Relaxed point defects in YTlTeSe (P21/m)

Each is one defect in a periodic cell, named by the atoms that it adds and removes. Nearby atoms may have rearranged, and its site needn't be the most stable one. Unless it was free, the lattice is the bulk crystal's, which may come from another functional.

One interstitial H atom (HSe12Te12Tl12Y12, charge +1), loosely relaxed in r2SCAN+rVV10:
49
Lattice="7.362 -8.5687 -0.0149 2.4697 8.5687 -7.9128 4.8923 8.5687 7.8979" pbc="T T T"
Se 9.254 -1.046 -6.424
Se 9.236 3.221 -6.418
Te 5.538 5.447 -6.126
H 5.439 7.916 -6.09
Tl 6.951 -1.047 -3.959
Tl 10.244 1.084 -3.957
Tl 10.29 5.343 -4.025
Tl 2.903 5.371 -3.995
Tl 6.95 3.234 -3.937
Tl 7.066 7.457 -3.734
Te 4.312 -1.048 -1.825
Te 4.313 3.208 -1.824
Te 11.69 3.216 -1.834
Te 4.337 7.5 -1.819
Te 11.661 7.5 -1.834
Se 7.982 -3.188 -1.595
Se 8.045 1.075 -1.584
Se 8.008 5.354 -1.544
Se 8 9.656 -1.536
Y 1.694 -1.099 -0.183
Y 1.705 3.241 -0.144
Y 5.625 -3.196 0.001
Y 9.153 -1.086 -0.049
Y 5.708 1.072 -0.045
Y 9.153 3.216 -0.04
Y 5.625 5.342 0.018
Y 12.965 5.369 0.012
Y 9.139 7.508 -0.031
Y 5.623 9.645 0.037
Y 12.965 9.656 -0.013
Y 9.132 11.799 -0.038
Se 6.77 -1.06 1.504
Se 6.77 3.202 1.512
Se 6.758 7.492 1.522
Se 6.763 11.802 1.526
Te 3.136 1.12 1.836
Te 10.439 1.058 1.786
Te 3.068 5.251 1.782
Te 10.437 5.367 1.792
Te 10.441 9.676 1.791
Tl 7.814 1.079 3.902
Tl 11.821 3.221 3.94
Tl 7.816 5.362 3.881
Tl 4.442 7.478 3.927
Tl 7.791 9.649 3.872
Tl 4.554 3.25 4.11
Te 9.191 3.237 6.082
Se 5.493 5.33 6.321
Se 5.496 9.644 6.307

One interstitial H atom (HSe12Te12Tl12Y12, charge -1), relaxed in r2SCAN+rVV10:
49
Lattice="7.362 -8.5687 -0.0149 2.4697 8.5687 -7.9128 4.8923 8.5687 7.8979" pbc="T T T"
Se 9.224 -1.085 -6.399
Se 9.116 3.094 -6.282
Te 5.645 5.36 -6.161
Tl 2.998 5.348 -4.083
Tl 10.269 5.348 -4.05
Tl 6.933 -1.02 -3.959
Tl 10.252 1.007 -3.963
Tl 6.853 3.169 -3.889
Tl 6.834 7.547 -3.927
Se 7.971 -3.216 -1.954
Te 4.327 -1.074 -1.795
Te 11.68 3.197 -1.847
Te 11.676 7.481 -1.837
Te 4.235 3.26 -1.739
Te 4.246 7.456 -1.742
Se 7.987 5.333 -1.574
Se 7.96 1 -1.508
Se 7.991 9.636 -1.548
Y 9.126 3.162 -0.073
Y 9.128 7.482 -0.068
Y 9.14 11.805 -0.055
Y 5.85 -3.212 0.043
Y 8.981 -1.304 0.038
Y 1.783 -1.048 -0.019
Y 5.575 1.104 0.026
Y 12.983 5.343 0.002
Y 5.638 5.362 0.04
Y 5.6 9.612 0.015
Y 12.966 9.63 -0.006
Y 1.62 3.464 0.06
H 7.993 -3.208 0.648
Se 6.784 3.214 1.525
Se 6.788 7.511 1.532
Se 6.756 11.773 1.51
Se 6.64 -0.945 1.624
Te 10.393 0.992 1.723
Te 10.39 9.638 1.75
Te 3.003 1.152 1.789
Te 10.433 5.335 1.768
Te 3.234 5.364 1.936
Tl 7.843 1.102 3.909
Tl 11.813 3.132 3.931
Tl 7.815 5.359 3.917
Tl 4.529 3.151 3.989
Tl 4.525 7.603 4.012
Tl 7.812 9.663 3.973
Te 9.229 3.242 6.107
Se 5.519 5.378 6.356
Se 5.536 9.709 6.434

One interstitial H atom (HSe12Te12Tl12Y12, atomic moments summing to 0.7 μB), relaxed in r2SCAN+rVV10:
49
Lattice="7.362 -8.5687 -0.0149 2.4697 8.5687 -7.9128 4.8923 8.5687 7.8979" pbc="T T T"
Se 9.223 -1.092 -6.377
Se 9.128 3.118 -6.283
Te 5.628 5.365 -6.151
Tl 2.994 5.349 -4.061
Tl 6.906 -1.047 -3.969
Tl 10.264 1.023 -3.964
Tl 10.28 5.35 -4.037
Tl 6.855 3.176 -3.891
Tl 6.829 7.55 -3.927
Se 7.978 -3.214 -1.928
Te 4.326 -1.075 -1.79
Te 11.685 3.192 -1.838
Te 4.239 3.26 -1.752
Te 11.681 7.488 -1.836
Te 4.247 7.462 -1.744
Se 7.992 5.337 -1.59
Se 7.968 1.002 -1.526
Se 7.999 9.637 -1.543
Y 9.117 3.169 -0.081
Y 9.122 7.479 -0.07
Y 5.809 -3.214 0.042
Y 9.003 -1.271 0.031
Y 1.778 -1.04 -0.02
Y 5.579 1.1 0.028
Y 1.64 3.418 0.045
Y 12.989 5.346 -0.005
Y 5.648 5.358 0.039
Y 5.609 9.617 0.022
Y 12.973 9.626 0.004
Y 9.135 11.806 -0.043
H 7.989 -3.207 0.591
Se 6.781 3.213 1.528
Se 6.784 7.504 1.537
Se 6.75 11.78 1.536
Se 6.657 -0.967 1.628
Te 10.4 1.017 1.735
Te 3.008 1.14 1.794
Te 10.436 5.329 1.76
Te 10.398 9.625 1.762
Te 3.211 5.362 1.918
Tl 7.841 1.1 3.908
Tl 11.785 3.155 3.93
Tl 7.826 5.359 3.912
Tl 4.516 3.16 3.995
Tl 4.512 7.582 4.014
Tl 7.82 9.656 3.964
Te 9.221 3.239 6.119
Se 5.531 5.374 6.353
Se 5.533 9.707 6.408
